Relaxed point defects in Sr3BN3 (P4/mmm)

Each is one defect in a periodic cell, named by the atoms that it adds and removes. Nearby atoms may have rearranged, and its site needn't be the most stable one. Unless it was free, the lattice is the bulk crystal's, which may come from another functional.

One N vacancy (B9N26Sr27), relaxed in r2SCAN:
62
Lattice="3.8246 3.8246 -8.3951 0 11.4739 0 7.6492 26.7723 8.3951" pbc="T T T"
Sr 5.736 13.388 -5.981
Sr 5.735 21.035 -5.985
Sr 5.734 17.211 -5.917
N 3.838 7.639 -5.551
N 3.839 15.311 -5.55
N 3.82 11.473 -5.549
B 3.831 7.646 -4.197
B 3.819 11.478 -4.198
B 3.825 15.298 -4.198
B 7.65 22.949 -4.196
B 7.641 26.776 -4.203
N 7.653 19.123 -2.852
N 7.644 26.772 -2.852
N 3.811 11.484 -2.845
N 3.81 15.286 -2.845
N 3.829 19.124 -2.846
N 7.65 22.948 -2.844
Sr 1.915 13.386 -2.478
Sr 1.913 5.735 -2.415
Sr 1.914 9.562 -2.41
Sr 5.747 17.221 -2.402
Sr 5.751 21.026 -2.428
Sr 5.731 24.859 -2.414
N 1.911 5.701 -0.002
N 1.913 9.597 0.002
Sr 3.924 11.374 -0.001
Sr 3.923 15.396 0.006
N 5.734 17.211 0.016
Sr 3.827 19.124 0.005
N 5.743 21.038 -0.002
Sr 7.649 22.948 0
N 5.686 24.859 -0.003
Sr 7.659 26.774 -0.001
N 9.564 28.685 -0.016
Sr 11.375 30.5 -0.006
Sr 7.64 30.596 0.001
N 9.613 32.511 0.003
Sr 11.375 34.521 0.001
N 9.556 36.331 0.002
Sr 5.746 17.221 2.435
Sr 5.75 21.026 2.422
Sr 5.732 24.859 2.406
Sr 9.551 28.674 2.402
Sr 9.568 32.51 2.414
Sr 9.548 36.343 2.428
N 3.809 15.285 2.839
N 3.83 19.125 2.848
N 7.649 22.947 2.844
N 3.814 22.959 2.839
N 7.645 26.772 2.852
N 7.655 30.598 2.852
B 3.822 15.293 4.192
B 7.652 26.778 4.203
B 7.657 30.593 4.203
B 7.649 34.42 4.196
N 7.644 34.419 5.548
N 7.665 26.786 5.556
N 7.66 30.585 5.556
Sr 5.723 21.045 5.973
Sr 5.728 24.85 5.96
Sr 5.741 28.686 5.989
Sr 7.647 34.421 8.391
